Relaxed structures from a DFT study of these cases:
- Sn on Ga's site with added F near the interface of amorphous Al2O3 on amorphous InGaZnO4
- Sn on Ga's site near the interface of amorphous Al2O3 on amorphous InGaZnO4

They can include metastable forms and reference structures, such as a clean host or a free molecule. Learned potentials proposed many of the starting structures, and made any amorphous part.

A periodic cell (Al52FGa19In20O158SnZn20, charge +1, net moment 1 μB), relaxed in r2SCAN:
271
Lattice="11 0 0 0 11 0 0 0 25.6374" pbc="T T T"
O 7.583 9.488 0.198
O 0.293 9.922 0.234
Ga 8.327 3.757 0.31
In 2.59 3.941 0.504
Zn 7.019 0.269 0.734
Zn 3.591 0.528 0.697
O 5.712 7.189 0.665
In 9.417 9.097 1.014
Ga 5.704 5.296 1.067
O 8.983 5.328 1.106
In 3.585 7.507 1.084
O 5.856 3.235 1.169
In 10.962 6.149 1.188
O 1.404 7.73 1.15
O 3.85 5.374 1.352
O 9.113 2.657 1.597
O 3.321 9.828 1.636
O 0.422 0.968 1.747
O 3.106 2.187 1.661
Zn 0.01 2.897 1.653
Zn 1.443 9.654 1.855
O 0.949 4.475 2.173
O 5.788 0.296 2.359
O 8.725 10.66 2.371
O 9.594 7.571 2.509
Ga 5.723 2.131 2.561
O 6.361 5.561 2.861
Zn 8.41 5.842 2.941
Ga 10.298 0.326 3.036
O 4.238 7.689 3.104
Ga 2.785 2.019 3.447
Zn 8.795 2.916 3.468
O 0.319 9.744 3.477
In 4.188 9.879 3.541
O 0.954 6.688 3.687
O 7.107 2.136 3.797
O 4.53 2.708 3.885
Zn 4.875 4.728 3.907
Ga 1.268 4.855 3.989
Ga 10.669 7.99 3.953
In 7.29 10.937 4.064
O 9.341 4.564 4.239
Zn 2.779 7.096 4.215
O 2.855 0.388 4.263
O 1.535 2.992 4.319
In 5.979 7.323 4.279
O 10.034 1.481 4.447
O 5.955 9.393 4.474
O 3.119 5.182 4.617
O 7.881 6.884 4.952
Zn 1.477 10.206 5.039
O 2.8 8.812 5.085
O 8.704 10.053 5.358
Ga 5.664 2.488 5.463
O 6.101 4.298 5.471
Zn 0.076 2.915 5.627
O 10.581 8.1 5.753
O 6.495 0.926 5.874
O 0.769 4.896 5.933
In 8.244 4.979 5.931
O 4.975 6.857 6.106
In 9.66 0.555 6.379
In 2.688 4.091 6.485
In 8.596 8.239 6.504
O 4.108 2.422 6.597
O 0.665 10.73 6.725
Zn 0.159 6.515 6.756
In 3.707 8.27 6.877
Zn 2.722 0.956 6.965
O 9.654 2.657 7.012
O 1.426 2.462 7.121
Zn 5.599 5.358 7.236
O 3.992 10.383 7.232
O 9.273 6.298 7.396
O 1.596 7.671 7.648
O 6.942 8.86 7.617
In 6.207 10.849 7.565
O 7.348 4.365 7.717
Ga 0.726 9.315 7.922
O 8.358 0.415 8.035
O 3.982 4.558 8.104
In 7.982 2.519 8.496
O 6.003 1.838 8.62
Ga 4.337 2.689 8.56
O 10.018 9.001 8.61
In 0.066 3.153 8.685
Zn 8.323 5.487 9.019
O 3.991 8.294 8.976
O 3.269 1.167 9.055
O 5.924 6.092 9.149
Ga 3.711 10.216 9.159
In 6.138 8.155 9.361
O 1.809 9.872 9.377
O 1.545 4.154 9.59
Zn 2.08 7.466 9.569
O 5.552 10.372 9.647
O 9.208 3.762 9.721
O 10.762 1.342 9.767
In 9.338 10.841 9.797
Zn 1.562 0.783 9.976
Ga 4.585 5.239 10.062
O 8.233 7.062 10.2
Ga 9.933 7.872 10.178
O 4.564 3.408 10.331
Zn 6.062 1.095 10.497
O 0.371 6.811 10.528
O 7.987 1.285 10.594
O 3.192 6.359 10.729
O 9.881 9.45 11.207
In 1.537 4.993 11.438
O 6.055 8.34 11.457
O 2.194 1.448 11.649
In 9.295 2.509 11.643
Ga 3.652 2.547 11.723
O 5.425 5.879 11.933
Ga 4.288 7.473 11.89
O 3.661 9.356 11.881
Sn 7.291 6.798 12.149
O 5.088 1.408 12.16
O 10.734 3.842 12.26
Zn 9.974 5.684 12.322
O 8.11 4.953 12.458
Zn 5.386 10.024 12.516
O 3.057 4.045 12.576
O 9.178 7.392 12.718
O 10.288 0.959 12.781
Ga 10.098 9.011 12.973
Ga 1.094 1.182 13.07
O 0.804 8.319 13.386
Ga 2.528 9.138 13.353
Zn 4.519 4.877 13.491
O 0.711 5.595 13.497
O 3.453 7.329 13.502
O 7.996 2.256 13.562
Ga 6.114 1.811 13.704
F 6.692 7.764 13.799
O 5.985 3.687 13.925
O 6.371 10.813 13.888
Al 7.766 4.105 14.026
O 1.728 10.738 13.961
Al 0.142 4.004 14.138
O 1.109 2.546 14.245
Al 0.781 6.975 14.545
O 9.566 9.852 14.487
In 9.36 0.981 14.735
O 9.468 3.985 14.822
O 7.416 5.556 15.125
O 3.241 9.195 15.153
Al 3.706 7.455 15.334
O 4.194 5.617 15.351
O 10.281 7.159 15.442
O 5.448 1.523 15.505
O 5.622 7.546 15.647
O 2.049 6.729 15.683
Al 2.052 10.38 15.731
Al 6.261 10.956 15.655
O 3.123 3.362 15.87
Al 9.922 8.891 15.927
Al 1.448 2.502 16.049
O 0.739 4.274 15.977
Al 5.84 5.696 16.03
Al 8.735 6.422 16.009
Al 2.518 5.014 16.088
O 7.927 0.279 16.208
O 2.253 0.979 16.334
O 10.553 1.911 16.308
O 8.344 8.17 16.406
O 0.511 9.605 16.378
Al 4.648 2.761 16.49
Al 9.815 3.56 16.655
O 5.648 9.761 16.799
O 5.764 4.11 16.91
Al 6.708 8.264 17.025
O 8.113 2.809 17.206
O 8.995 5.144 17.222
O 3.98 7.64 17.323
O 6.742 6.376 17.51
Al 7.347 4.328 17.686
O 2.772 10.128 17.672
Al 7.958 1.148 17.765
Al 4.263 9.305 17.826
O 2.552 5.203 17.856
O 4.296 1.926 17.988
O 1.549 2.583 18.058
Al 1.001 9.561 18.119
Al 2.65 1.044 18.174
Al 2.776 6.853 18.387
O 10.352 3.494 18.485
O 1.421 7.923 18.577
O 6.543 0.554 18.656
O 9.391 0.817 18.747
Al 10.942 1.802 18.735
Al 1.213 4.296 18.683
O 10.265 9.091 18.674
O 0.935 0.212 18.841
O 6.884 8.538 18.775
O 0.175 5.728 18.927
Al 7.292 6.801 19.227
Al 9.518 5.025 19.264
Al 10.75 7.426 19.332
O 7.564 4.689 19.401
O 9.016 6.81 19.417
Al 5.147 1.505 19.503
O 4.617 9.331 19.619
Al 9.522 10.319 19.699
Al 6.438 9.993 19.826
O 3.345 0.856 19.927
O 3.524 6.72 19.977
O 1.948 4.234 20.371
O 6.016 6.382 20.383
O 0.505 1.922 20.486
O 6.02 2.79 20.48
O 8.037 10.247 20.563
Al 1.05 0.196 20.745
Al 6.211 4.607 20.812
Al 4.909 7.759 20.762
O 5.597 0.342 20.892
O 2.102 9.728 20.855
O 9.859 4.663 20.982
Al 3.798 10.434 20.974
Al 3.015 5.467 21.101
O 0.169 7.452 21.052
O 10.497 10.405 21.116
Al 1.365 2.999 21.518
O 6.266 8.782 21.465
O 4.442 4.569 21.662
Al 6.637 1.649 21.841
Al 1.71 8.167 21.804
Al 0.127 5.763 21.864
O 3.677 8.27 22.013
O 1.903 6.283 22.199
Al 7.639 9.628 22.17
O 8.302 2.336 22.264
O 7.237 4.851 22.322
Al 8.911 4.185 22.41
O 2.758 2.447 22.518
O 1.068 0.47 22.555
O 0.535 3.994 22.679
O 3.917 10.923 22.782
Al 4.194 3.37 22.94
Al 10.661 10.253 22.895
O 7.021 0.105 23.037
O 9.11 9.079 23.008
O 9.827 5.928 23.111
O 5.654 2.394 23.15
Al 2.532 0.853 23.335
O 0.814 8.865 23.293
O 5.061 6.441 23.61
Al 4.176 7.908 23.648
Al 6.616 5.76 23.718
Al 9.314 7.457 23.769
Al 5.39 10.826 23.779
Al 8.738 1.721 23.886
O 10.044 0.545 24.196
O 9.359 3.538 24.212
O 7.613 7.167 24.203
O 5.383 9.118 24.263
Al 0.138 3.952 24.358
O 4.093 3.482 24.704
O 2.856 8.042 24.779
O 2.188 0.535 24.991
Al 5.744 2.636 25.035
Al 1.071 8.394 25.027
O 6.727 4.614 25.105
O 7.537 1.96 25.195
O 1.022 5.175 25.235
O 10.299 7.662 25.234
Al 6.577 8.215 25.208
O 5.233 0.811 25.258
O 0.638 2.592 25.362
Al 0.48 0.757 25.51

A periodic cell (Al52FGa19In20O158SnZn20, charge +2), relaxed in r2SCAN:
271
Lattice="11 0 0 0 11 0 0 0 25.6374" pbc="T T T"
O 7.571 9.476 0.21
O 0.285 9.913 0.243
Ga 8.308 3.75 0.281
In 2.585 3.938 0.5
Zn 6.993 0.249 0.741
Zn 3.576 0.52 0.701
O 5.706 7.172 0.671
In 9.409 9.097 1.02
Ga 5.693 5.28 1.07
O 8.975 5.314 1.101
In 3.578 7.5 1.093
O 5.846 3.232 1.168
In 10.959 6.145 1.185
O 1.397 7.723 1.155
O 3.841 5.365 1.364
O 9.116 2.7 1.599
O 3.318 9.815 1.636
O 0.404 0.963 1.746
O 3.094 2.184 1.661
Zn 0.024 2.888 1.653
Zn 1.44 9.645 1.863
O 0.938 4.477 2.173
O 5.782 0.301 2.372
O 8.717 10.671 2.369
O 9.584 7.562 2.508
Ga 5.717 2.137 2.567
O 6.356 5.548 2.872
Zn 8.4 5.848 2.935
Ga 10.296 0.314 3.046
O 4.244 7.679 3.109
Ga 2.778 2.021 3.448
Zn 8.793 2.908 3.474
O 0.313 9.738 3.482
In 4.184 9.879 3.542
O 0.95 6.695 3.691
O 7.098 2.156 3.804
O 4.523 2.722 3.885
Zn 4.861 4.737 3.903
Ga 1.26 4.862 3.988
Ga 10.655 7.986 3.956
In 7.285 10.938 4.067
O 2.842 0.387 4.249
O 9.34 4.57 4.215
Zn 2.775 7.104 4.219
O 1.531 3.001 4.318
In 5.981 7.328 4.294
O 10.031 1.492 4.439
O 5.95 9.394 4.476
O 3.112 5.19 4.613
O 7.883 6.891 4.963
O 2.811 8.822 5.075
Zn 1.476 10.203 5.05
O 8.712 10.056 5.348
Ga 5.642 2.48 5.468
O 6.086 4.302 5.506
Zn 0.075 2.922 5.626
O 10.575 8.102 5.756
O 6.482 0.922 5.86
O 0.766 4.906 5.934
In 8.274 4.989 5.919
O 4.967 6.851 6.114
In 9.665 0.563 6.37
In 2.687 4.092 6.473
In 8.604 8.257 6.529
O 4.092 2.417 6.59
O 0.66 10.732 6.731
Zn 0.19 6.538 6.763
In 3.712 8.289 6.877
Zn 2.701 0.958 6.985
O 9.641 2.679 7
O 1.412 2.471 7.118
Zn 5.597 5.362 7.245
O 3.99 10.398 7.232
O 9.296 6.286 7.373
O 1.622 7.701 7.621
O 6.922 8.864 7.599
In 6.202 10.859 7.56
O 7.357 4.4 7.71
Ga 0.712 9.318 7.948
O 8.356 0.425 8.013
O 3.971 4.558 8.092
In 7.99 2.529 8.501
O 6.008 1.86 8.595
Ga 4.331 2.703 8.559
O 10.01 8.984 8.631
In 0.07 3.169 8.679
Zn 8.364 5.519 8.99
O 4.001 8.316 8.98
O 3.266 1.187 9.059
O 5.903 6.098 9.116
Ga 3.713 10.241 9.161
In 6.148 8.178 9.37
O 1.816 9.901 9.372
O 1.584 4.077 9.635
Zn 2.134 7.503 9.556
O 5.56 10.391 9.646
O 9.218 3.807 9.696
O 10.749 1.377 9.782
In 9.351 10.835 9.758
Zn 1.552 0.798 9.997
Ga 4.632 5.241 10.128
O 8.195 7.117 10.114
O 4.597 3.408 10.329
Ga 9.964 7.867 10.327
O 0.463 6.813 10.417
Zn 6.073 1.125 10.485
O 8.003 1.308 10.556
O 3.233 6.374 10.735
O 10.043 9.559 11.195
In 1.556 5.047 11.428
O 6.058 8.354 11.482
In 9.34 2.47 11.636
O 2.211 1.439 11.664
Ga 3.655 2.558 11.717
O 5.479 5.886 11.918
Ga 4.316 7.492 11.898
O 3.658 9.36 11.887
O 5.087 1.401 12.144
Sn 7.359 6.828 12.089
O 10.768 3.818 12.254
O 9.404 7.416 12.335
Zn 9.997 5.614 12.404
O 3.081 4.075 12.549
O 8.141 4.994 12.486
Zn 5.36 10.079 12.505
O 10.311 0.967 12.816
Ga 10.19 9.056 12.953
Ga 1.123 1.17 13.093
O 0.853 8.298 13.392
Ga 2.564 9.121 13.386
O 7.995 2.255 13.543
Zn 4.523 4.91 13.5
O 0.73 5.578 13.511
O 3.523 7.328 13.524
Ga 6.111 1.814 13.696
F 7.265 7.818 13.754
O 5.989 3.695 13.865
O 6.356 10.828 13.889
Al 7.773 4.096 14.028
O 1.723 10.711 13.975
Al 0.172 3.979 14.151
O 1.147 2.536 14.261
O 9.563 9.846 14.451
Al 0.793 6.967 14.562
In 9.35 0.986 14.745
O 9.489 3.947 14.802
O 7.434 5.489 15.163
O 3.251 9.189 15.179
O 4.179 5.582 15.352
O 10.234 7.154 15.365
Al 3.795 7.461 15.393
O 5.449 1.551 15.499
O 5.645 7.503 15.626
O 2.067 6.734 15.689
Al 2.041 10.358 15.747
Al 6.236 10.968 15.656
O 3.11 3.356 15.902
Al 9.891 8.883 15.89
O 0.732 4.268 15.986
Al 5.835 5.736 16.016
Al 8.702 6.436 16.03
Al 1.453 2.493 16.068
Al 2.519 5.018 16.101
O 7.913 0.293 16.201
O 2.242 0.961 16.341
O 10.557 1.907 16.329
O 8.344 8.18 16.445
O 0.482 9.582 16.378
Al 4.648 2.775 16.501
Al 9.828 3.571 16.649
O 5.604 9.78 16.792
O 5.746 4.127 16.912
Al 6.641 8.245 16.94
O 8.117 2.838 17.191
O 9.05 5.162 17.236
O 3.915 7.64 17.384
O 6.806 6.327 17.511
Al 7.343 4.373 17.656
O 2.738 10.118 17.692
Al 7.946 1.175 17.753
Al 4.236 9.292 17.832
O 2.502 5.204 17.873
O 4.287 1.913 17.984
O 1.546 2.566 18.07
Al 0.965 9.553 18.121
Al 2.643 1.031 18.174
Al 2.729 6.855 18.405
O 10.364 3.501 18.495
O 1.365 7.915 18.605
O 6.538 0.567 18.653
Al 10.931 1.794 18.724
Al 1.199 4.271 18.703
O 6.82 8.529 18.728
O 10.235 9.094 18.699
O 9.368 0.835 18.752
O 0.905 0.2 18.852
O 0.168 5.719 19.031
Al 7.268 6.83 19.205
Al 9.483 5.004 19.273
Al 10.713 7.439 19.344
O 7.57 4.656 19.398
O 8.996 6.807 19.45
Al 5.138 1.509 19.496
O 4.594 9.338 19.633
Al 9.502 10.338 19.698
Al 6.42 9.988 19.793
O 3.326 0.864 19.933
O 3.493 6.715 19.992
O 1.946 4.208 20.384
O 5.998 6.373 20.361
O 0.484 1.915 20.489
O 5.995 2.79 20.488
O 8.013 10.22 20.549
Al 1.031 0.189 20.746
Al 6.214 4.604 20.79
Al 4.886 7.754 20.752
O 5.588 0.339 20.886
O 2.096 9.729 20.873
O 9.822 4.65 21
Al 3.793 10.451 20.967
Al 3.006 5.448 21.096
O 0.152 7.446 21.076
O 10.476 10.398 21.123
Al 1.36 2.972 21.527
O 6.246 8.76 21.469
O 4.431 4.571 21.678
Al 6.615 1.638 21.834
Al 1.721 8.181 21.823
Al 0.093 5.724 21.878
O 3.656 8.233 22.029
O 1.861 6.277 22.171
Al 7.621 9.611 22.159
O 8.28 2.317 22.264
O 7.216 4.842 22.32
Al 8.872 4.145 22.416
O 2.752 2.432 22.53
O 1.05 0.468 22.56
O 0.527 3.984 22.677
O 3.91 10.907 22.784
Al 4.189 3.358 22.943
Al 10.642 10.247 22.899
O 7.018 0.094 23.039
O 9.095 9.065 23.003
O 9.813 5.919 23.125
O 5.642 2.373 23.157
Al 2.522 0.835 23.338
O 0.802 8.861 23.298
O 5.045 6.426 23.643
Al 6.605 5.75 23.717
Al 4.171 7.902 23.662
Al 9.299 7.45 23.776
Al 5.383 10.817 23.78
Al 8.705 1.681 23.881
O 10.025 0.525 24.202
O 9.342 3.518 24.204
O 7.6 7.155 24.208
O 5.376 9.11 24.272
Al 0.123 3.936 24.356
O 4.088 3.476 24.707
O 2.844 8.029 24.784
O 2.176 0.518 24.994
Al 5.729 2.62 25.039
Al 1.062 8.39 25.035
O 6.721 4.605 25.103
O 7.528 1.948 25.207
O 1.01 5.162 25.229
O 10.287 7.655 25.239
Al 6.569 8.203 25.214
O 5.223 0.797 25.265
O 0.623 2.578 25.359
Al 0.468 0.745 25.509

A periodic cell (Al52FGa19In20O158SnZn20), relaxed in r2SCAN:
271
Lattice="11 0 0 0 11 0 0 0 25.6374" pbc="T T T"
O 7.571 9.48 0.201
O 0.286 9.921 0.242
Ga 8.314 3.758 0.305
In 2.579 3.941 0.489
Zn 6.996 0.259 0.721
Zn 3.578 0.528 0.695
O 5.71 7.187 0.669
In 9.408 9.096 1.014
Ga 5.695 5.294 1.062
O 8.971 5.33 1.103
In 3.58 7.507 1.077
O 1.396 7.727 1.147
O 5.845 3.232 1.164
In 10.95 6.15 1.185
O 3.841 5.375 1.332
O 3.09 2.192 1.649
O 9.104 2.659 1.587
Zn 0.003 2.898 1.647
O 3.319 9.818 1.619
O 0.413 0.972 1.744
Zn 1.443 9.648 1.857
O 0.936 4.477 2.172
O 5.783 0.292 2.352
O 8.729 10.653 2.374
O 9.592 7.569 2.508
Ga 5.732 2.128 2.559
O 6.358 5.553 2.856
Zn 8.405 5.842 2.943
Ga 10.303 0.32 3.039
O 4.242 7.684 3.095
Ga 2.782 2.022 3.436
Zn 8.798 2.915 3.462
O 0.323 9.743 3.479
In 4.191 9.877 3.525
O 0.96 6.697 3.684
O 7.117 2.125 3.785
O 4.532 2.702 3.874
Zn 4.886 4.721 3.915
Ga 1.27 4.861 3.982
Ga 10.667 7.99 3.953
In 7.296 10.931 4.063
O 2.84 0.377 4.215
O 9.337 4.563 4.235
Zn 2.788 7.099 4.219
O 1.541 2.997 4.319
In 5.979 7.321 4.282
O 10.04 1.485 4.442
O 5.957 9.389 4.457
O 3.123 5.182 4.595
O 7.881 6.887 4.952
Zn 1.486 10.205 5.048
O 2.821 8.823 5.07
O 8.712 10.053 5.359
Ga 5.648 2.476 5.468
O 6.102 4.281 5.475
Zn 0.069 2.932 5.624
O 10.582 8.104 5.749
O 6.484 0.914 5.855
O 0.776 4.905 5.922
In 8.237 4.977 5.929
O 4.97 6.852 6.101
In 9.673 0.559 6.375
In 2.693 4.077 6.461
In 8.609 8.242 6.527
O 4.093 2.393 6.579
O 0.669 10.724 6.731
Zn 0.183 6.53 6.757
In 3.722 8.288 6.872
Zn 2.701 0.957 7.004
O 9.65 2.667 7.007
O 1.41 2.466 7.114
O 3.994 10.398 7.234
Zn 5.585 5.362 7.263
O 9.294 6.287 7.367
O 1.63 7.696 7.612
O 6.925 8.86 7.602
In 6.21 10.857 7.562
O 7.349 4.386 7.727
O 8.358 0.424 8.015
Ga 0.724 9.311 7.952
O 3.968 4.541 8.064
In 7.991 2.536 8.502
O 6.008 1.852 8.597
Ga 4.339 2.717 8.555
O 10.021 8.985 8.634
In 0.078 3.169 8.691
Zn 8.366 5.514 8.999
O 4.001 8.313 8.975
O 3.28 1.194 9.067
O 5.907 6.101 9.158
Ga 3.718 10.235 9.164
In 6.151 8.166 9.376
O 1.824 9.914 9.365
Zn 2.156 7.459 9.538
O 1.595 4.067 9.636
O 5.564 10.382 9.646
O 9.225 3.789 9.717
O 10.756 1.363 9.775
In 9.355 10.827 9.758
Zn 1.56 0.803 9.998
O 8.2 7.13 10.117
Ga 4.683 5.248 10.205
O 4.617 3.412 10.333
Ga 9.976 7.86 10.337
O 0.479 6.809 10.398
Zn 6.077 1.117 10.483
O 8.006 1.291 10.563
O 3.249 6.368 10.755
O 10.046 9.557 11.202
In 1.558 5.034 11.423
O 6.054 8.355 11.495
In 9.343 2.466 11.637
O 2.219 1.429 11.671
Ga 3.661 2.551 11.709
Ga 4.315 7.496 11.927
O 3.655 9.369 11.896
O 5.486 5.896 11.967
O 5.091 1.394 12.142
Sn 7.372 6.835 12.096
O 10.778 3.803 12.262
O 9.436 7.401 12.32
Zn 10.002 5.594 12.403
O 3.088 4.064 12.543
O 8.139 4.992 12.482
Zn 5.357 10.081 12.512
O 10.318 0.963 12.816
Ga 10.188 9.044 12.959
Ga 1.127 1.167 13.1
O 0.852 8.3 13.407
Ga 2.568 9.116 13.406
O 8 2.246 13.536
Zn 4.513 4.886 13.529
O 0.739 5.572 13.518
O 3.503 7.34 13.538
Ga 6.114 1.812 13.701
F 7.344 7.868 13.732
O 5.992 3.68 13.867
O 6.351 10.831 13.897
Al 7.77 4.095 14.025
O 1.726 10.712 13.988
Al 0.175 3.975 14.155
O 1.154 2.534 14.267
O 9.566 9.846 14.455
Al 0.794 6.961 14.57
In 9.351 0.987 14.744
O 9.488 3.938 14.797
O 7.431 5.496 15.145
O 3.247 9.194 15.202
O 4.17 5.582 15.359
O 10.227 7.153 15.366
Al 3.808 7.465 15.41
O 5.44 1.551 15.508
O 5.643 7.508 15.611
O 2.061 6.738 15.703
Al 6.227 10.97 15.664
Al 2.036 10.359 15.763
O 3.106 3.358 15.909
Al 9.887 8.88 15.896
O 0.729 4.266 15.99
Al 5.832 5.758 16.008
Al 8.687 6.441 16.034
Al 1.453 2.498 16.076
Al 2.522 5.024 16.111
O 7.907 0.292 16.202
O 10.553 1.905 16.326
O 2.237 0.964 16.352
O 8.336 8.188 16.446
O 0.475 9.585 16.389
Al 4.645 2.782 16.51
Al 9.822 3.57 16.649
O 5.586 9.787 16.794
O 5.744 4.135 16.905
Al 6.618 8.242 16.916
O 8.106 2.835 17.181
O 9.04 5.155 17.222
O 3.902 7.635 17.405
O 6.816 6.323 17.501
Al 7.34 4.377 17.651
O 2.729 10.123 17.705
Al 7.939 1.177 17.753
Al 4.223 9.286 17.833
O 2.509 5.201 17.882
O 4.279 1.921 17.996
O 1.537 2.572 18.077
Al 0.956 9.552 18.135
Al 2.635 1.034 18.183
Al 2.715 6.855 18.418
O 10.349 3.495 18.494
O 1.359 7.921 18.622
O 6.532 0.569 18.651
Al 10.924 1.801 18.732
Al 1.183 4.29 18.703
O 6.801 8.531 18.711
O 10.229 9.096 18.707
O 9.36 0.838 18.753
O 0.894 0.206 18.857
O 0.153 5.725 18.992
Al 7.267 6.84 19.192
Al 9.486 5.016 19.271
O 7.568 4.64 19.395
O 8.981 6.809 19.445
Al 10.706 7.431 19.366
Al 5.131 1.502 19.503
O 4.586 9.336 19.633
Al 9.497 10.34 19.699
Al 6.41 9.986 19.784
O 3.322 0.853 19.94
O 3.483 6.718 20.005
O 5.995 6.369 20.343
O 1.938 4.219 20.387
O 0.481 1.922 20.494
O 5.993 2.783 20.49
O 8.004 10.217 20.539
Al 4.883 7.748 20.744
Al 1.018 0.196 20.751
Al 6.217 4.603 20.778
O 5.585 0.332 20.887
O 2.069 9.728 20.871
O 9.834 4.653 20.995
Al 3.773 10.424 20.973
Al 2.995 5.456 21.116
O 0.126 7.459 21.09
O 10.454 10.43 21.132
Al 1.351 2.988 21.524
O 6.249 8.748 21.462
O 4.432 4.57 21.669
Al 6.619 1.637 21.832
Al 1.687 8.16 21.809
Al 0.102 5.754 21.863
O 3.658 8.271 22.014
Al 7.616 9.608 22.149
O 1.876 6.277 22.207
O 8.282 2.325 22.266
O 7.217 4.848 22.314
Al 8.885 4.171 22.41
O 2.747 2.438 22.523
O 1.045 0.472 22.566
O 0.523 3.984 22.683
O 3.901 10.915 22.783
Al 4.188 3.36 22.93
Al 10.636 10.25 22.899
O 7.01 0.09 23.028
O 9.087 9.072 23.005
O 9.815 5.911 23.13
O 5.641 2.373 23.152
Al 2.516 0.846 23.334
O 0.797 8.87 23.302
O 5.047 6.443 23.625
Al 4.164 7.912 23.643
Al 6.599 5.756 23.708
Al 9.302 7.45 23.764
Al 5.378 10.823 23.769
Al 8.717 1.709 23.885
O 10.023 0.536 24.208
O 9.339 3.526 24.213
O 7.601 7.159 24.198
O 5.372 9.118 24.264
Al 0.117 3.954 24.355
O 4.086 3.479 24.696
O 2.845 8.043 24.777
O 2.174 0.533 24.992
Al 5.73 2.628 25.031
Al 1.06 8.396 25.028
O 6.717 4.61 25.099
O 7.52 1.949 25.195
O 1.006 5.173 25.235
O 10.285 7.663 25.233
Al 6.567 8.209 25.201
O 5.219 0.803 25.255
O 0.622 2.591 25.357
Al 0.467 0.755 25.509
